Relaxed surfaces of In7AlAs8 (F-43m)

Miller indices refer to the conventional cell with roughly a = 12.3 Å. A slab's termination, or an adsorbate's site, needn't be the most stable one. Unless it was free, the lattice is the bulk crystal's, which may come from another functional.

A (110) slab (3 Al, 24 As and 21 In atoms), relaxed in r2SCAN+rVV10 with the first 16 atoms held:
48
Lattice="8.5239 0 0 0 12.0546 0 0 0 25.0863" pbc="T T F"
Al 4.262 0 11.432
As 2.131 4.52 11.432
As 6.393 4.52 11.432
In 0 6.036 11.432
In 4.262 6.027 11.432
As 2.222 10.612 11.432
As 6.301 10.612 11.432
In 0 12.046 11.432
As 4.262 1.442 13.471
As 0 1.507 13.563
In 2.137 3.014 13.569
In 6.387 3.014 13.569
As 4.262 7.534 13.563
In 2.125 9.041 13.557
In 6.399 9.041 13.557
As 0 7.469 13.654
As 2.14 10.347 6.844
As 6.384 10.347 6.844
As 2.004 4.448 6.978
As 6.52 4.448 6.978
In 4.262 5.633 7.61
In 0 11.638 7.554
In 4.262 11.64 7.616
Al 0 5.633 7.752
In 2.131 3.047 9.229
In 6.393 3.047 9.229
In 2.135 9.123 9.204
In 6.389 9.123 9.204
As 0 1.515 9.29
As 0 7.55 9.259
As 4.262 7.591 9.314
As 4.262 1.472 9.426
As 2.041 4.634 15.655
As 6.483 4.634 15.655
Al 0 6.055 15.717
As 2.131 10.58 15.707
As 6.393 10.58 15.707
In 0 0.068 15.808
In 4.262 0.073 15.765
In 4.262 6.076 15.787
In 2.131 8.56 17.341
In 6.393 8.56 17.341
In 2.097 2.68 17.378
In 6.427 2.68 17.378
As 0 7.176 17.906
As 0 1.346 18.137
As 4.262 1.407 18.059
As 4.262 7.31 18.142

A (100) slab (2 Al, 16 As and 14 In atoms), relaxed in r2SCAN+rVV10:
32
Lattice="8.5239 0 0 0 8.5239 0 0 0 26.3946" pbc="T T F"
In 6.437 2.027 8.382
In 2.087 6.497 8.382
As 3.952 2.124 8.457
As 4.572 6.4 8.457
As 0.373 1.989 8.727
As 8.151 6.535 8.727
In 4.262 0 10.114
In 4.262 4.262 10.085
Al 0 0 10.249
In 0 4.262 10.197
As 6.453 0.026 11.631
As 2.071 8.498 11.631
As 6.361 4.246 11.688
As 2.163 4.278 11.688
In 2.143 2.111 13.167
In 6.373 2.119 13.227
In 2.151 6.405 13.227
In 6.381 6.413 13.167
As 0.016 2.099 14.706
As 8.508 6.425 14.706
As 4.236 2.191 14.763
As 4.288 6.333 14.763
Al 4.262 4.262 16.145
In 0 4.262 16.198
In 0 0 16.309
In 4.262 0 16.28
As 6.251 3.889 17.667
As 2.273 4.635 17.667
As 6.386 0.31 17.938
As 2.138 8.214 17.938
In 2.235 2.175 18.012
In 6.289 6.349 18.012

A (331) slab (4 Al, 32 As and 28 In atoms), relaxed in r2SCAN+rVV10 with the first 32 atoms held:
64
Lattice="8.5239 0 0 4.2619 18.5773 0 0 0 24.3708" pbc="T T F"
Al 4.262 0.978 9.941
In 8.524 0.97 9.943
In 6.399 10.265 9.936
In 10.649 10.265 9.936
As 4.262 8.8 10.287
As 6.484 18.151 10.272
As 10.563 18.151 10.272
As 8.524 8.758 10.391
In 2.137 4.401 11.33
In 6.387 4.401 11.33
In 4.262 13.697 11.322
In 8.524 13.689 11.324
As 4.262 2.849 11.596
As 8.524 2.933 11.67
As 6.393 12.222 11.67
As 10.655 12.222 11.67
In 4.262 7.814 12.709
Al 8.524 7.822 12.707
In 6.387 17.109 12.701
In 10.661 17.109 12.701
As 2.039 6.418 13.038
As 6.484 6.418 13.038
As 8.524 15.644 13.053
As 4.262 15.602 13.156
In 4.262 1.964 14.088
In 8.524 1.956 14.09
In 6.399 11.246 14.095
In 10.649 11.246 14.095
As 2.131 0.489 14.435
As 6.393 0.489 14.435
As 8.524 9.694 14.361
As 4.262 9.778 14.435
As 8.524 1.436 7.266
As 6.249 10.947 7.321
As 10.799 10.947 7.321
As 4.262 1.394 7.486
In 2.125 2.829 7.643
In 6.399 2.829 7.643
In 8.524 12.179 7.582
Al 4.262 12.279 7.742
As 2.137 5.237 8.667
As 6.387 5.237 8.667
As 4.262 14.553 8.672
As 8.524 14.557 8.68
In 4.262 6.678 8.898
In 6.41 15.999 8.905
In 10.638 15.999 8.905
In 8.524 6.635 8.983
In 2.112 5.172 15.548
In 6.412 5.172 15.548
Al 4.262 14.405 15.461
In 8.524 14.415 15.574
As 6.286 13.07 15.924
As 10.762 13.07 15.924
As 4.262 3.736 15.965
As 8.524 3.692 16.01
In 6.394 17.336 16.425
In 10.654 17.336 16.425
In 4.262 8.133 16.488
In 8.524 8.122 16.478
As 4.262 16.15 17.241
As 2.13 7.072 17.455
As 6.394 7.072 17.455
As 8.524 16.347 17.457

A (311) slab (3 Al, 24 As and 21 In atoms), relaxed in r2SCAN+rVV10 with the first 16 atoms held:
48
Lattice="8.5239 0 0 -4.2619 14.1352 0 0 0 23.8834" pbc="T T F"
As 4.262 0 10.805
As -2.131 7.068 10.805
As 2.131 7.068 10.805
As 4.262 14.025 10.824
In 2.125 4.492 11.256
In 6.399 4.492 11.256
In 0 11.562 11.267
Al 4.262 11.565 11.259
As 4.262 3.855 12.622
As -2.222 10.95 12.563
As 2.222 10.95 12.563
As 0 3.91 12.719
In 0 1.289 13.069
In 4.262 1.285 13.076
In -2.125 8.358 13.079
In 2.125 8.358 13.079
As -3.026 13.607 6.94
As 0.966 6.519 6.988
As 3.012 13.638 6.958
As 3.466 6.319 7.073
In 0.06 4.307 7.999
In -2.29 11.37 8.027
In 2.256 11.406 8.052
Al 4.037 4.233 8.174
As 6.26 3.294 8.816
As -0.015 10.339 8.833
As 2.12 3.023 8.998
As 4.246 10.165 9.183
In 6.454 0.569 9.336
In 0.062 7.632 9.321
In 2.076 0.4 9.356
In 4.229 7.497 9.364
As 2.11 0.543 14.42
As 6.41 0.635 14.443
As -0.027 7.522 14.397
As 4.288 7.749 14.449
Al -0.011 5.052 14.951
In 4.243 5.195 15.016
In -2.166 12.039 15.015
In 2.1 12.194 15.005
In 2.793 2.374 16.171
In 5.647 2.417 16.238
In 0.669 9.272 16.225
In 3.499 9.408 16.334
As 1.969 4.797 16.388
As 6.527 4.823 16.387
As -0.049 11.72 16.506
As 4.25 11.85 16.556
